Relaxed structures: P42/mnm CrO2(100) on Fm-3m VN(100)

2 cells of CrO2(100) on 3 of VN(100), with [001] along [011]; the film is strained by −0.5% and −1.3% in the plane and +1.0% along its normal. The learned potential PET-MAD placed the film on the substrate, for up to three pairs of terminations. DFT then relaxed up to 6 Å on each side of the interface, with the rest of the substrate held and the rest of the film rigid, and the same atoms of each slab alone.

The interface (12 Cr, 18 N, 24 O and 18 V atoms), relaxed in r2SCAN+rVV10:
72
Lattice="2.8987 0 0 0 8.6962 0 0 0 38.4" pbc="T T F"
N 0.005 0.003 6.639
N 0.005 2.902 6.639
N 0.005 5.801 6.639
V 1.45 1.45 6.888
V 1.45 4.349 6.888
V 1.45 7.248 6.888
V 0.002 2.895 8.689
V 0.002 5.794 8.689
V 0.002 8.693 8.689
N 1.453 1.447 8.8
N 1.453 4.346 8.8
N 1.453 7.245 8.8
N 0 0 10.835
V 1.449 1.449 10.835
N 0 2.899 10.835
V 1.449 4.348 10.835
N 0 5.798 10.835
V 1.449 7.247 10.835
N 1.453 1.545 12.908
N 1.453 4.396 12.9
V 0.007 5.893 12.93
N 1.455 7.313 12.901
V 0.005 0.088 12.995
V 0.004 2.939 13.058
N 2.897 0.063 15.017
V 1.446 1.589 14.98
V 1.452 4.391 15.02
N 2.898 5.85 15.033
V 1.443 7.215 14.966
N 0 2.947 15.102
V 0.006 0.041 16.881
N 1.45 1.466 17.044
N 1.453 7.329 16.981
N 1.45 4.403 17.177
V 0.008 5.848 17.255
V 2.892 2.988 17.368
O 0.003 6.201 19.039
O 2.897 2.62 19.14
Cr 1.449 1.731 20.165
Cr 1.451 5.825 20.286
O 2.898 0.648 20.694
O 0.002 4.975 21.083
O 1.45 7.225 21.375
O 1.45 2.834 21.561
Cr 0.001 8.102 22.305
Cr 0.001 3.689 22.478
O 1.45 0.302 23.121
O 1.451 4.58 23.274
O 0.001 6.794 23.684
O 0.001 2.405 23.761
Cr 1.45 1.538 24.608
Cr 1.45 5.93 24.586
O 0.001 0.69 25.456
O 0.001 5.038 25.456
O 1.45 2.864 25.925
O 1.45 7.212 25.925
Cr 0.001 3.722 26.803
Cr 0.001 8.07 26.803
O 1.45 0.232 27.682
O 1.45 4.58 27.682
O 0.001 2.406 28.15
O 0.001 6.754 28.15
Cr 1.45 1.548 29.029
Cr 1.45 5.896 29.029
O 0.001 0.69 29.907
O 0.001 5.038 29.907
O 1.45 2.864 30.376
O 1.45 7.212 30.376
Cr 0.001 3.722 31.254
Cr 0.001 8.07 31.254
O 1.45 0.232 32.133
O 1.45 4.58 32.133

The strained slab of P42/mnm CrO2(100) alone (12 Cr and 24 O atoms), relaxed in r2SCAN+rVV10:
36
Lattice="2.8987 0 0 0 8.6962 0 0 0 25.92" pbc="T T F"
O 0.002 2.273 6.529
O 0.002 6.622 6.529
Cr 1.451 1.731 7.458
Cr 1.451 6.079 7.458
O 0.002 0.623 8.161
O 0.002 4.972 8.161
O 1.45 2.877 8.79
O 1.45 7.225 8.79
Cr 0.001 3.822 9.65
Cr 0.001 8.17 9.65
O 1.45 0.367 10.454
O 1.45 4.715 10.454
O 0.002 2.53 11.005
O 0.002 6.878 11.005
Cr 1.451 1.659 11.867
Cr 1.451 6.007 11.867
O 0.002 0.786 12.726
O 0.002 5.135 12.726
O 1.451 2.961 13.194
O 1.451 7.309 13.194
Cr 0.002 3.819 14.073
Cr 0.002 8.167 14.073
O 1.451 0.329 14.951
O 1.451 4.677 14.951
O 0.002 2.503 15.42
O 0.002 6.851 15.42
Cr 1.451 1.645 16.298
Cr 1.451 5.993 16.298
O 0.002 0.786 17.177
O 0.002 5.135 17.177
O 1.451 2.961 17.645
O 1.451 7.309 17.645
Cr 0.002 3.819 18.524
Cr 0.002 8.167 18.524
O 1.451 0.329 19.402
O 1.451 4.677 19.402
